Relaxed structures: P42/nmc Zn3P2(100) on P63/m Si3N4(10-10)

1 cell of Zn3P2(100) on 4 of Si3N4(10-10), with [010] along [1-210]; the film is strained by +2.7% and −5.0% in the plane and +0.1% along its normal. The learned potential PET-MAD placed the film on the substrate, for up to three pairs of terminations. DFT then relaxed up to 6 Å on each side of the interface, with the rest of the substrate held and the rest of the film rigid, and the same atoms of each slab alone.

The strained slab of P42/nmc Zn3P2(100) alone (48 P and 72 Zn atoms), relaxed in r2SCAN+rVV10:
120
Lattice="0 7.5971 0 -11.6109 0 0 0 0 35.84" pbc="T T F"
P -3.984 1.288 6.72
P -10.046 5.08 6.725
P -9.345 1.284 6.769
P -3.959 5.086 6.819
Zn -5.001 6.992 7.249
Zn -5.001 3.181 7.251
Zn -10.957 2.787 7.447
Zn -8.405 3.592 7.418
Zn -8.404 6.566 7.423
Zn -10.95 7.366 7.437
Zn -2.287 1.282 8.233
Zn -2.221 5.082 8.286
Zn -8.33 1.288 9.004
Zn -5.315 1.286 9.032
P -1.045 3.151 8.961
P -6.784 3.253 8.99
Zn -10.975 5.077 8.968
P -6.786 6.917 8.992
P -1.037 7.011 8.955
Zn -5.187 5.087 9.087
P -9.659 1.292 10.938
P -3.941 1.267 10.945
P -9.763 5.077 10.945
Zn -11.333 2.933 10.99
Zn -2.684 3.16 10.982
Zn -8.066 3.449 10.996
P -3.91 5.078 11.02
Zn -8.086 6.724 10.987
Zn -2.661 6.984 10.972
Zn -11.317 7.231 10.978
Zn -5.46 1.259 12.68
Zn -5.554 5.077 12.673
P -1.048 3.207 12.943
Zn -10.948 5.079 12.943
P -1.02 6.956 12.936
Zn -8.55 1.275 12.987
P -6.835 3.143 12.988
P -6.868 6.992 12.995
Zn -2.427 5.089 13.248
Zn -2.331 1.274 13.259
P -9.772 1.278 14.967
P -3.921 1.304 14.968
Zn -11.426 2.941 14.971
Zn -5.228 3.183 14.969
Zn -8.17 3.399 14.962
P -9.808 5.064 14.969
P -4.016 5.12 14.966
Zn -8.192 6.751 14.971
Zn -5.259 7.041 14.972
Zn -11.382 7.171 14.964
Zn -2.337 1.28 16.682
Zn -2.431 5.095 16.688
Zn -8.554 1.277 16.947
P -6.839 3.143 16.94
P -6.869 6.992 16.947
P -1.05 3.212 16.995
Zn -10.948 5.081 16.994
P -1.02 6.96 16.991
Zn -5.463 1.261 17.255
Zn -5.559 5.075 17.26
P -3.87 1.228 18.971
P -9.691 1.289 18.972
Zn -11.332 2.954 18.972
Zn -2.658 3.166 18.975
Zn -8.069 3.412 18.969
P -3.967 5.044 18.968
P -9.725 5.071 18.973
Zn -8.119 6.777 18.975
Zn -2.629 6.904 18.971
Zn -11.31 7.203 18.967
Zn -5.46 1.259 20.688
Zn -5.554 5.077 20.681
P -1.02 6.956 20.944
Zn -8.55 1.275 20.995
P -6.835 3.143 20.996
P -1.048 3.207 20.951
Zn -10.948 5.079 20.951
P -6.868 6.992 21.003
Zn -2.331 1.274 21.267
Zn -2.427 5.089 21.256
P -9.772 1.278 22.974
P -3.921 1.304 22.976
Zn -11.426 2.941 22.979
Zn -5.228 3.183 22.977
Zn -8.17 3.399 22.97
P -9.808 5.064 22.976
P -4.016 5.12 22.974
Zn -8.192 6.751 22.979
Zn -5.259 7.041 22.98
Zn -11.382 7.171 22.971
Zn -2.393 5.1 24.603
Zn -2.302 1.287 24.675
P -6.865 3.102 24.924
P -6.875 7.07 24.929
Zn -8.664 1.293 25.05
P -1.025 3.245 24.98
Zn -10.87 5.072 25.041
P -1.007 6.941 24.973
Zn -5.382 1.288 25.177
Zn -5.702 5.089 25.233
Zn -2.662 3.299 26.816
Zn -2.644 6.872 26.81
P -3.758 1.282 26.954
Zn -11.345 3.011 26.968
P -9.587 5.086 26.998
P -4.152 5.09 27.015
Zn -11.329 7.166 26.959
P -9.822 1.297 27.088
Zn -7.901 3.42 27.062
Zn -7.915 6.768 27.072
Zn -5.536 1.291 28.416
Zn -1.825 1.291 28.571
Zn -6.009 5.098 28.578
Zn -11.129 5.083 28.698
Zn -2.542 5.093 28.731
Zn -8.341 1.302 28.876
P -1.081 3.349 29.029
P -1.071 6.831 29.017
P -6.819 3.06 29.109
P -6.83 7.129 29.116

The interface (96 N, 48 P, 72 Si and 72 Zn atoms), relaxed in r2SCAN+rVV10:
288
Lattice="0 7.5971 0 -11.6109 0 0 0 0 56" pbc="T T F"
N -9.431 3.792 6.83
N -6.529 3.792 6.83
N -3.626 3.792 6.83
N -0.723 3.792 6.83
N -9.435 6.566 6.949
N -6.533 6.566 6.949
N -3.63 6.566 6.949
N -0.727 6.566 6.949
Si -10.887 7.366 7.01
Si -7.984 7.366 7.01
Si -5.082 7.366 7.01
Si -2.179 7.366 7.01
N -10.886 1.39 7.132
N -7.983 1.39 7.132
N -5.08 1.39 7.132
N -2.178 1.39 7.132
Si -9.434 2.332 7.536
Si -6.531 2.332 7.536
Si -3.629 2.332 7.536
Si -0.726 2.332 7.536
Si -9.433 5.009 7.904
Si -6.53 5.009 7.904
Si -3.628 5.009 7.904
Si -0.725 5.009 7.904
N -10.885 5.274 8.859
N -7.982 5.274 8.859
N -5.079 5.274 8.859
N -2.177 5.274 8.859
N -9.434 2.349 9.293
N -6.531 2.349 9.293
N -3.628 2.349 9.293
N -0.725 2.349 9.293
Si -10.885 2.409 10.236
Si -7.982 2.409 10.236
Si -5.079 2.409 10.236
Si -2.177 2.409 10.236
Si -10.887 5.399 10.596
Si -7.984 5.399 10.596
Si -5.081 5.399 10.596
Si -2.179 5.399 10.596
N -9.436 6.233 11.038
N -6.533 6.233 11.038
N -3.63 6.233 11.038
N -0.728 6.233 11.038
N -10.886 1.015 11.254
N -7.983 1.015 11.254
N -5.08 1.015 11.254
N -2.177 1.015 11.254
N -10.886 3.803 11.26
N -7.983 3.803 11.26
N -5.08 3.803 11.26
N -2.177 3.803 11.26
Si -9.434 0.215 11.747
Si -6.531 0.215 11.747
Si -3.628 0.215 11.747
Si -0.726 0.215 11.747
Si -10.885 3.583 12.982
Si -7.982 3.583 12.982
Si -5.08 3.583 12.982
Si -2.177 3.583 12.982
N -9.434 0 13.461
N -6.531 0 13.461
N -3.628 0 13.461
N -0.726 0 13.461
N -9.434 2.776 13.482
N -6.531 2.776 13.482
N -3.628 2.776 13.482
N -0.726 2.776 13.482
N -10.885 5.169 13.683
N -7.982 5.169 13.683
N -5.08 5.169 13.683
N -2.177 5.169 13.683
Si -9.434 6.005 14.132
Si -6.531 6.005 14.132
Si -3.628 6.005 14.132
Si -0.726 6.005 14.132
Si -9.434 1.377 14.505
Si -6.531 1.377 14.505
Si -3.628 1.377 14.505
Si -0.726 1.377 14.505
N -10.885 1.406 15.453
N -7.982 1.406 15.453
N -5.08 1.406 15.453
N -2.177 1.406 15.453
N -9.434 6.191 15.855
N -6.531 6.191 15.855
N -3.628 6.191 15.855
N -0.726 6.191 15.855
Si -10.885 6.22 16.804
Si -7.982 6.22 16.804
Si -5.08 6.22 16.804
Si -2.177 6.22 16.804
Si -10.885 1.592 17.177
Si -7.982 1.592 17.177
Si -5.08 1.592 17.177
Si -2.177 1.592 17.177
N -9.434 2.428 17.626
N -6.531 2.428 17.626
N -3.628 2.428 17.626
N -0.726 2.428 17.626
N -10.885 0 17.847
N -7.982 0 17.847
N -5.08 0 17.847
N -2.177 0 17.847
N -10.885 4.821 17.827
N -7.982 4.821 17.827
N -5.08 4.821 17.827
N -2.177 4.821 17.827
Si -9.434 4.014 18.326
Si -6.531 4.014 18.326
Si -3.628 4.014 18.326
Si -0.726 4.014 18.326
Si -10.885 7.382 19.562
Si -7.982 7.382 19.562
Si -5.08 7.382 19.562
Si -2.177 7.382 19.562
N -9.423 3.811 20.038
N -6.534 3.814 20.042
N -3.638 3.811 20.035
N -0.723 3.813 20.034
N -9.43 6.577 20.072
N -6.533 6.58 20.086
N -3.632 6.579 20.071
N -0.725 6.579 20.069
N -10.878 1.383 20.222
N -7.981 1.38 20.225
N -5.085 1.382 20.223
N -2.175 1.385 20.201
Si -9.43 2.211 20.688
Si -6.534 2.212 20.678
Si -3.623 2.207 20.676
Si -0.726 2.21 20.673
Si -9.436 5.177 21.105
Si -6.529 5.175 21.116
Si -3.626 5.177 21.107
Si -0.728 5.18 21.109
N -10.878 5.203 22.052
N -7.984 5.202 22.083
N -5.081 5.208 22.076
N -2.182 5.205 22.052
N -9.422 2.39 22.4
N -6.545 2.386 22.399
N -3.61 2.355 22.379
N -0.729 2.366 22.375
Si -10.901 2.382 23.326
Si -5.061 2.45 23.313
Si -2.157 2.376 23.353
Si -7.991 2.466 23.366
Si -10.888 5.236 23.807
Si -8.019 5.239 23.838
Si -5.041 5.197 23.841
Si -2.179 5.206 23.816
N -5.071 0.863 24.081
Si -6.531 0.121 24.172
N -10.906 0.866 24.179
N -7.983 0.907 24.217
N -2.151 0.854 24.24
N -0.732 6.054 24.233
N -9.435 6.138 24.299
N -6.529 6.071 24.307
N -3.625 6.101 24.311
N -2.212 3.647 24.434
N -10.885 3.664 24.407
N -5.062 3.649 24.472
N -7.96 3.696 24.515
Si -0.713 0.072 24.789
Si -9.46 0.185 24.812
Si -3.635 0.157 24.772
Zn -3.586 3.323 25.833
Zn -10.471 3.245 26.22
Zn -7.821 3.637 26.459
P -3.718 1.014 26.876
P -9.611 1.148 26.93
Zn -11.321 6.985 27.005
P -9.692 5.194 27.211
Zn -5.116 6.603 27.335
P -3.498 4.982 27.406
Zn -2.21 6.934 27.49
P -6.819 3.12 28.594
Zn -5.249 1.317 28.792
Zn -11.281 4.7 28.839
Zn -8.221 1.021 28.862
P -0.966 2.876 28.913
Zn -11.127 1.123 29.007
P -6.736 6.826 28.954
Zn -4.958 4.442 29.068
Zn -8.421 5.233 29.143
P -0.707 6.732 29.288
Zn -2.608 3.005 30.457
Zn -2.569 6.896 30.649
Zn -7.884 3.105 30.838
P -9.513 1.222 30.931
P -3.956 1.159 30.926
Zn -5.561 6.791 30.947
Zn -11.196 3.007 31.037
P -9.65 4.843 31.096
P -3.81 4.941 31.077
Zn -10.827 6.868 31.265
Zn -8.338 0.948 32.965
Zn -2.216 1.078 32.974
Zn -5.149 1.368 32.973
P -0.973 2.998 32.968
P -6.765 3.055 32.97
Zn -5.127 4.72 32.963
Zn -2.184 4.936 32.971
Zn -8.382 5.178 32.972
P -6.728 6.841 32.968
P -0.878 6.815 32.97
Zn -10.998 3.025 34.69
Zn -10.904 6.839 34.684
P -3.826 1.127 34.949
P -3.796 4.976 34.942
Zn -5.51 6.842 34.949
P -9.587 1.159 34.993
Zn -7.904 3.038 34.996
P -9.617 4.907 34.997
Zn -2.516 3.044 35.262
Zn -2.42 6.857 35.257
Zn -8.267 0.916 36.969
Zn -11.196 1.216 36.973
Zn -5.075 1.342 36.977
P -6.681 3.048 36.975
P -0.924 3.075 36.97
Zn -5.026 4.707 36.971
Zn -11.225 4.953 36.977
Zn -8.289 5.165 36.974
P -6.647 6.83 36.974
P -0.827 6.891 36.972
Zn -2.51 3.042 38.683
Zn -2.417 6.86 38.69
P -9.588 1.163 38.946
P -3.825 1.127 39.005
Zn -7.904 3.04 38.953
P -9.615 4.912 38.953
P -3.792 4.976 38.998
Zn -5.507 6.844 38.997
Zn -10.994 3.03 39.258
Zn -10.899 6.845 39.269
Zn -8.338 0.948 40.974
Zn -2.216 1.078 40.982
Zn -5.149 1.368 40.981
P -0.973 2.998 40.976
P -6.765 3.055 40.978
Zn -5.127 4.72 40.971
Zn -2.184 4.936 40.979
Zn -8.382 5.178 40.98
P -6.728 6.841 40.976
P -0.878 6.815 40.978
Zn -10.998 3.025 42.698
Zn -10.904 6.839 42.692
P -3.826 1.127 42.957
P -9.587 1.159 43.001
Zn -7.904 3.038 43.004
P -9.617 4.907 43.005
P -3.796 4.976 42.95
Zn -5.51 6.842 42.957
Zn -2.516 3.044 43.27
Zn -2.42 6.857 43.265
P -0.86 3.037 44.916
Zn -5.024 4.676 44.945
Zn -8.267 0.893 44.958
Zn -11.207 1.14 44.961
Zn -5.044 1.384 44.968
P -6.708 3.041 44.996
Zn -11.233 4.947 44.962
Zn -8.282 5.172 44.956
P -6.624 6.825 45.001
P -0.866 6.85 44.973
Zn -2.15 3.026 46.839
P -3.726 1.174 46.946
P -3.719 4.887 46.933
Zn -5.318 6.825 46.945
Zn -2.233 6.83 46.886
P -9.632 1.128 46.963
Zn -7.904 3.04 46.984
P -9.638 4.95 46.965
Zn -10.817 3.036 47.657
Zn -10.846 6.838 47.701
Zn -7.914 0.726 48.439
Zn -7.922 5.351 48.442
Zn -5.358 1.551 48.488
Zn -5.359 4.522 48.477
Zn -1.975 1.117 48.688
Zn -1.973 4.94 48.678
P -0.94 3.03 49.119
P -6.984 3.038 49.219
P -6.322 6.833 49.186
P -0.938 6.827 49.207

The strained slab of P42/nmc Zn3P2(100) alone (48 P and 72 Zn atoms), relaxed in r2SCAN+rVV10:
120
Lattice="0 7.5971 0 -11.6109 0 0 0 0 35.84" pbc="T T F"
P -3.759 0.992 6.701
P -3.739 5.056 6.697
P -9.594 1.287 6.777
P -9.597 4.772 6.771
Zn -5.262 6.811 6.964
Zn -11.053 3.03 7.086
Zn -8.052 3.033 7.093
Zn -10.344 6.828 7.221
Zn -2.911 3.02 7.262
Zn -2.466 6.829 7.416
Zn -4.857 1.341 8.75
Zn -4.837 4.697 8.745
P -6.743 6.816 8.749
P -6.545 3.029 8.82
P -1.052 3.021 8.829
Zn -8.245 0.972 8.863
Zn -8.272 5.088 8.863
P -0.683 6.833 8.871
Zn -11.178 1.236 8.992
Zn -11.207 4.822 8.999
Zn -2.602 3.013 10.605
Zn -2.316 6.822 10.633
Zn -7.791 3.046 10.799
Zn -5.588 6.814 10.788
P -3.805 1.046 10.901
P -9.534 1.167 10.861
P -9.556 4.883 10.863
P -3.788 4.995 10.892
Zn -10.917 3.017 11.233
Zn -10.845 6.834 11.16
Zn -8.302 0.932 12.86
Zn -2.179 1.062 12.868
Zn -5.112 1.352 12.867
P -6.728 3.039 12.864
P -0.936 2.982 12.862
Zn -5.09 4.704 12.858
Zn -2.148 4.92 12.865
Zn -8.346 5.162 12.867
P -6.692 6.825 12.863
P -0.842 6.799 12.864
Zn -10.962 3.009 14.584
Zn -10.868 6.823 14.578
P -3.789 1.111 14.843
P -3.76 4.96 14.836
Zn -5.474 6.826 14.843
P -9.55 1.143 14.887
Zn -7.868 3.022 14.89
P -9.581 4.891 14.892
Zn -2.479 3.028 15.156
Zn -2.384 6.841 15.151
Zn -8.23 0.9 16.863
Zn -11.16 1.2 16.867
Zn -5.039 1.326 16.871
P -6.645 3.032 16.869
P -0.887 3.059 16.864
Zn -4.99 4.691 16.865
Zn -11.189 4.937 16.871
Zn -8.252 5.149 16.868
P -6.611 6.814 16.868
P -0.79 6.875 16.867
Zn -2.474 3.026 18.577
Zn -2.38 6.844 18.584
P -9.551 1.147 18.84
Zn -7.868 3.024 18.847
P -9.579 4.896 18.847
P -3.788 1.111 18.899
P -3.755 4.96 18.892
Zn -5.471 6.828 18.891
Zn -10.958 3.014 19.152
Zn -10.862 6.829 19.163
Zn -8.302 0.932 20.868
Zn -2.179 1.062 20.876
Zn -5.112 1.352 20.875
P -6.728 3.039 20.872
P -0.936 2.982 20.87
Zn -5.09 4.704 20.866
Zn -2.148 4.92 20.873
Zn -8.346 5.162 20.875
P -6.692 6.825 20.87
P -0.842 6.799 20.872
Zn -10.962 3.009 22.592
Zn -10.868 6.823 22.586
P -3.76 4.96 22.844
P -9.55 1.143 22.895
P -3.789 1.111 22.851
Zn -7.868 3.022 22.898
P -9.581 4.891 22.899
Zn -5.474 6.826 22.851
Zn -2.479 3.028 23.164
Zn -2.384 6.841 23.159
P -0.823 3.021 24.81
Zn -4.988 4.66 24.839
Zn -8.245 5.156 24.85
Zn -8.231 0.877 24.852
Zn -11.171 1.124 24.855
Zn -5.008 1.368 24.862
P -6.672 3.025 24.891
Zn -11.197 4.931 24.856
P -6.588 6.809 24.896
P -0.829 6.834 24.867
Zn -2.113 3.01 26.733
P -3.689 1.158 26.84
P -3.683 4.871 26.828
Zn -5.282 6.809 26.839
Zn -2.196 6.814 26.78
P -9.595 1.112 26.857
Zn -7.867 3.024 26.878
P -9.602 4.934 26.859
Zn -10.78 3.02 27.551
Zn -10.809 6.822 27.595
Zn -7.877 0.71 28.333
Zn -7.886 5.335 28.336
Zn -5.322 1.535 28.382
Zn -5.322 4.506 28.371
Zn -1.938 1.101 28.582
Zn -1.937 4.924 28.572
P -0.904 3.014 29.013
P -6.947 3.022 29.114
P -6.286 6.817 29.08
P -0.901 6.811 29.102

The interface (96 N, 48 P, 72 Si and 72 Zn atoms), relaxed in r2SCAN+rVV10:
288
Lattice="0 7.5971 0 -11.6109 0 0 0 0 57.6" pbc="T T F"
N -9.431 3.792 7.213
N -6.529 3.792 7.213
N -3.626 3.792 7.213
N -0.723 3.792 7.213
N -9.435 6.566 7.331
N -6.533 6.566 7.331
N -3.63 6.566 7.331
N -0.727 6.566 7.331
Si -10.887 7.366 7.392
Si -7.984 7.366 7.392
Si -5.082 7.366 7.392
Si -2.179 7.366 7.392
N -10.886 1.39 7.514
N -7.983 1.39 7.514
N -5.08 1.39 7.514
N -2.178 1.39 7.514
Si -9.434 2.332 7.919
Si -6.531 2.332 7.919
Si -3.629 2.332 7.919
Si -0.726 2.332 7.919
Si -9.433 5.009 8.286
Si -6.53 5.009 8.286
Si -3.628 5.009 8.286
Si -0.725 5.009 8.286
N -10.885 5.274 9.242
N -7.982 5.274 9.242
N -5.079 5.274 9.242
N -2.177 5.274 9.242
N -9.434 2.349 9.675
N -6.531 2.349 9.675
N -3.628 2.349 9.675
N -0.725 2.349 9.675
Si -10.885 2.409 10.618
Si -7.982 2.409 10.618
Si -5.079 2.409 10.618
Si -2.177 2.409 10.618
Si -10.887 5.399 10.978
Si -7.984 5.399 10.978
Si -5.081 5.399 10.978
Si -2.179 5.399 10.978
N -9.436 6.233 11.421
N -6.533 6.233 11.421
N -3.63 6.233 11.421
N -0.728 6.233 11.421
N -10.886 1.015 11.637
N -7.983 1.015 11.637
N -5.08 1.015 11.637
N -2.177 1.015 11.637
N -10.886 3.803 11.642
N -7.983 3.803 11.642
N -5.08 3.803 11.642
N -2.177 3.803 11.642
Si -9.434 0.215 12.129
Si -6.531 0.215 12.129
Si -3.628 0.215 12.129
Si -0.726 0.215 12.129
Si -10.885 3.583 13.365
Si -7.982 3.583 13.365
Si -5.08 3.583 13.365
Si -2.177 3.583 13.365
N -9.434 0 13.844
N -6.531 0 13.844
N -3.628 0 13.844
N -0.726 0 13.844
N -9.434 2.776 13.864
N -6.531 2.776 13.864
N -3.628 2.776 13.864
N -0.726 2.776 13.864
N -10.885 5.169 14.065
N -7.982 5.169 14.065
N -5.08 5.169 14.065
N -2.177 5.169 14.065
Si -9.434 6.005 14.514
Si -6.531 6.005 14.514
Si -3.628 6.005 14.514
Si -0.726 6.005 14.514
Si -9.434 1.377 14.887
Si -6.531 1.377 14.887
Si -3.628 1.377 14.887
Si -0.726 1.377 14.887
N -10.885 1.406 15.836
N -7.982 1.406 15.836
N -5.08 1.406 15.836
N -2.177 1.406 15.836
N -9.434 6.191 16.238
N -6.531 6.191 16.238
N -3.628 6.191 16.238
N -0.726 6.191 16.238
Si -10.885 6.22 17.186
Si -7.982 6.22 17.186
Si -5.08 6.22 17.186
Si -2.177 6.22 17.186
Si -10.885 1.592 17.559
Si -7.982 1.592 17.559
Si -5.08 1.592 17.559
Si -2.177 1.592 17.559
N -9.434 2.428 18.008
N -6.531 2.428 18.008
N -3.628 2.428 18.008
N -0.726 2.428 18.008
N -10.885 0 18.23
N -7.982 0 18.23
N -5.08 0 18.23
N -2.177 0 18.23
N -10.885 4.821 18.209
N -7.982 4.821 18.209
N -5.08 4.821 18.209
N -2.177 4.821 18.209
Si -9.434 4.014 18.708
Si -6.531 4.014 18.708
Si -3.628 4.014 18.708
Si -0.726 4.014 18.708
Si -10.885 7.382 19.944
Si -7.982 7.382 19.944
Si -5.08 7.382 19.944
Si -2.177 7.382 19.944
N -9.441 3.813 20.411
N -6.529 3.793 20.438
N -3.627 3.803 20.441
N -0.734 3.813 20.418
N -3.627 6.575 20.446
N -9.435 6.583 20.46
N -6.534 6.577 20.452
N -0.727 6.58 20.456
N -10.897 1.383 20.616
N -7.982 1.377 20.609
N -5.083 1.372 20.63
N -2.194 1.376 20.612
Si -9.432 2.211 21.034
Si -6.53 2.19 21.098
Si -3.638 2.201 21.111
Si -0.755 2.211 21.053
Si -9.43 5.176 21.471
Si -6.516 5.177 21.482
Si -3.635 5.188 21.493
Si -0.752 5.178 21.477
N -10.901 5.204 22.419
N -7.979 5.19 22.424
N -5.079 5.233 22.442
N -2.181 5.232 22.462
N -9.42 2.418 22.738
N -6.544 2.251 22.841
N -3.64 2.306 22.839
N -0.79 2.408 22.763
Si -10.905 2.393 23.604
Si -8.016 2.427 23.743
Si -2.199 2.387 23.794
Si -5.077 2.466 23.841
Si -10.883 5.288 24.132
Si -7.994 5.238 24.165
Si -5.057 5.224 24.223
Si -2.22 5.268 24.217
N -10.904 0.86 24.329
N -9.431 6.088 24.616
N -6.553 6.13 24.606
Si -6.569 0.176 24.684
N -10.875 3.692 24.745
N -3.636 6.151 24.687
N -8.074 0.931 24.754
N -5.1 0.934 24.754
N -8.019 3.7 24.819
N -2.156 3.705 24.84
N -0.728 6.08 24.773
N -2.154 0.938 24.868
N -5.1 3.729 24.872
Si -9.572 0.107 25.14
Si -0.634 0.191 25.164
Si -3.674 0.125 25.403
P -10.922 3.464 26.463
Zn -8.489 3.225 26.586
Zn -1.753 3.209 26.633
P -10.81 0.104 27.032
Zn -0.33 5.591 26.965
Zn -3.424 0.146 27.792
Zn -9.768 5.008 28.136
P -7.555 5.936 28.154
P -7.683 1.995 28.311
Zn -6.112 0.294 28.366
P -2.106 5.93 28.407
P -2.158 1.969 28.52
Zn -9.176 0.074 28.77
Zn -3.193 3.996 28.8
Zn -6.562 3.901 28.892
Zn -0.254 2.166 29.808
P -10.602 4.105 30.248
Zn -0.539 5.992 30.153
P -4.899 0.197 30.365
Zn -8.918 2.325 30.357
Zn -6.68 6.092 30.394
P -10.719 0.247 30.518
P -4.903 4.035 30.475
Zn -3.532 2.072 30.605
Zn -3.547 5.97 30.713
Zn -9.412 0.044 32.415
Zn -0.738 0.257 32.418
Zn -6.15 0.502 32.412
P -2.047 2.134 32.411
P -7.805 2.161 32.416
Zn -6.199 3.867 32.418
Zn -0.709 3.994 32.414
Zn -9.391 4.293 32.411
P -1.95 5.915 32.414
P -7.771 5.976 32.415
Zn -3.634 2.167 34.124
Zn -3.54 5.946 34.131
P -4.915 0.233 34.439
P -10.739 0.297 34.394
Zn -9.028 2.169 34.395
P -10.711 4.046 34.388
P -4.949 4.082 34.446
Zn -6.631 5.962 34.438
Zn -0.507 2.179 34.7
Zn -0.412 5.961 34.711
Zn -9.506 0.031 36.422
Zn -3.308 0.273 36.42
Zn -6.25 0.489 36.413
P -7.888 2.154 36.42
P -2.096 2.211 36.418
Zn -6.272 3.841 36.422
Zn -3.339 4.131 36.423
Zn -9.462 4.261 36.415
P -7.852 5.965 36.418
P -2.002 5.991 36.419
Zn -0.511 2.185 38.139
Zn -0.417 5.967 38.133
P -4.92 0.233 38.391
P -10.741 0.302 38.447
Zn -9.028 2.171 38.445
P -10.711 4.05 38.442
P -4.949 4.082 38.399
Zn -6.634 5.964 38.398
Zn -3.639 2.165 38.711
Zn -3.544 5.949 38.707
Zn -9.412 0.044 40.423
Zn -0.738 0.257 40.426
Zn -6.15 0.502 40.42
P -2.047 2.134 40.419
P -7.805 2.161 40.424
Zn -6.199 3.867 40.426
Zn -0.709 3.994 40.422
Zn -9.391 4.293 40.419
P -1.95 5.915 40.422
P -7.771 5.976 40.423
Zn -3.634 2.167 42.132
Zn -3.54 5.946 42.139
P -4.915 0.233 42.447
P -10.739 0.297 42.402
Zn -9.028 2.169 42.402
P -10.711 4.046 42.395
Zn -6.631 5.962 42.446
P -4.949 4.082 42.454
Zn -0.507 2.179 42.708
Zn -0.412 5.961 42.719
Zn -9.506 0.031 44.43
Zn -3.308 0.273 44.428
Zn -6.25 0.489 44.421
P -7.888 2.154 44.428
P -2.096 2.211 44.426
Zn -6.272 3.841 44.43
Zn -3.339 4.131 44.431
Zn -9.462 4.261 44.423
P -7.852 5.965 44.426
P -2.002 5.991 44.427
Zn -0.353 2.183 45.929
Zn -0.421 5.975 46.13
P -4.967 0.25 46.371
P -4.977 4.105 46.375
P -10.721 0.3 46.504
Zn -8.85 2.172 46.463
P -10.711 4.061 46.495
Zn -6.698 5.98 46.534
Zn -3.557 5.976 46.701
Zn -3.666 2.182 46.82
Zn -1.001 0.379 48.003
Zn -0.983 3.968 48.003
Zn -9.06 4.143 48.149
Zn -9.07 0.222 48.162
P -1.897 5.968 48.372
Zn -5.979 0.652 48.498
Zn -5.978 3.71 48.511
P -7.902 2.181 48.63
P -2.156 2.179 48.611
P -7.871 5.983 48.634
Zn -3.659 5.979 49.814
Zn -3.966 2.185 50.117
Zn -6.38 5.984 50.399
P -4.923 0.175 50.513
P -4.926 4.19 50.525

The strained slab of P42/nmc Zn3P2(100) alone (48 P and 72 Zn atoms), relaxed in r2SCAN+rVV10:
120
Lattice="0 7.5971 0 -11.6109 0 0 0 0 38.4" pbc="T T F"
P -10.895 0.297 7.038
P -10.879 3.89 7.035
Zn -9.431 2.085 7.274
Zn -0.251 5.887 7.504
Zn -0.532 2.1 7.775
P -7.925 2.091 9.016
P -7.901 5.896 8.988
P -2.062 5.892 8.997
Zn -9.851 4.384 9.064
Zn -9.861 7.394 9.066
P -2.292 2.103 9.231
Zn -6.728 0.254 9.469
Zn -6.741 3.937 9.473
Zn -3.201 0.103 9.595
Zn -3.221 4.095 9.598
Zn -0.546 5.885 10.784
Zn -0.617 2.094 10.88
P -5.091 0.179 11.137
Zn -9.113 2.087 11.097
P -5.107 4.001 11.145
P -10.835 0.213 11.227
P -10.822 3.971 11.229
Zn -6.955 5.901 11.152
Zn -3.766 2.097 11.476
Zn -3.839 5.885 11.678
Zn -0.889 0.19 13.199
Zn -6.301 0.436 13.193
P -7.956 2.095 13.197
P -2.198 2.068 13.192
Zn -6.35 3.801 13.199
Zn -0.86 3.927 13.195
Zn -9.541 4.227 13.192
P -2.101 5.849 13.195
P -7.922 5.91 13.196
Zn -9.563 7.575 13.196
Zn -3.785 2.1 14.905
Zn -3.691 5.88 14.912
P -10.89 0.231 15.175
P -5.066 0.167 15.22
Zn -9.179 2.103 15.175
P -10.862 3.98 15.168
P -5.099 4.016 15.227
Zn -6.782 5.896 15.219
Zn -0.658 2.113 15.481
Zn -0.562 5.894 15.492
Zn -3.459 0.207 17.201
Zn -6.401 0.423 17.194
P -8.039 2.087 17.201
P -2.247 2.144 17.198
Zn -6.423 3.775 17.203
Zn -3.49 4.065 17.204
Zn -9.613 4.195 17.196
P -8.003 5.899 17.199
P -2.153 5.925 17.2
Zn -9.657 7.562 17.203
Zn -0.662 2.118 18.92
Zn -0.568 5.901 18.914
P -10.892 0.236 19.228
P -5.071 0.167 19.172
Zn -9.179 2.105 19.226
P -10.861 3.984 19.223
P -5.1 4.016 19.18
Zn -6.785 5.898 19.179
Zn -3.79 2.099 19.492
Zn -3.695 5.882 19.488
Zn -0.889 0.19 21.207
Zn -6.301 0.436 21.201
P -7.956 2.095 21.205
P -2.198 2.068 21.2
Zn -6.35 3.801 21.207
Zn -0.86 3.927 21.203
Zn -9.541 4.227 21.2
P -2.101 5.849 21.203
P -7.922 5.91 21.204
Zn -9.563 7.575 21.204
Zn -3.785 2.1 22.913
Zn -3.691 5.88 22.92
P -10.89 0.231 23.183
P -5.066 0.167 23.228
Zn -9.179 2.103 23.183
P -10.862 3.98 23.177
P -5.099 4.016 23.235
Zn -6.782 5.896 23.227
Zn -0.658 2.113 23.489
Zn -0.562 5.894 23.499
Zn -3.459 0.207 25.209
Zn -6.401 0.423 25.202
P -8.039 2.087 25.209
P -2.247 2.144 25.206
Zn -6.423 3.775 25.211
Zn -3.49 4.065 25.212
Zn -9.613 4.195 25.204
P -8.003 5.899 25.207
P -2.153 5.925 25.208
Zn -9.657 7.562 25.211
Zn -0.504 2.117 26.71
Zn -0.572 5.909 26.911
P -5.118 0.184 27.152
Zn -9.001 2.106 27.244
P -5.128 4.039 27.156
P -10.872 0.234 27.285
P -10.862 3.995 27.276
Zn -6.848 5.914 27.315
Zn -3.708 5.91 27.482
Zn -3.817 2.116 27.601
Zn -1.152 0.313 28.784
Zn -1.134 3.902 28.784
Zn -9.221 0.155 28.943
Zn -9.211 4.077 28.93
P -2.048 5.902 29.153
Zn -6.13 0.585 29.279
Zn -6.129 3.644 29.292
P -8.053 2.115 29.411
P -2.307 2.112 29.392
P -8.022 5.917 29.415
Zn -3.809 5.912 30.595
Zn -4.117 2.119 30.898
Zn -6.531 5.917 31.18
P -5.074 0.109 31.294
P -5.077 4.124 31.306
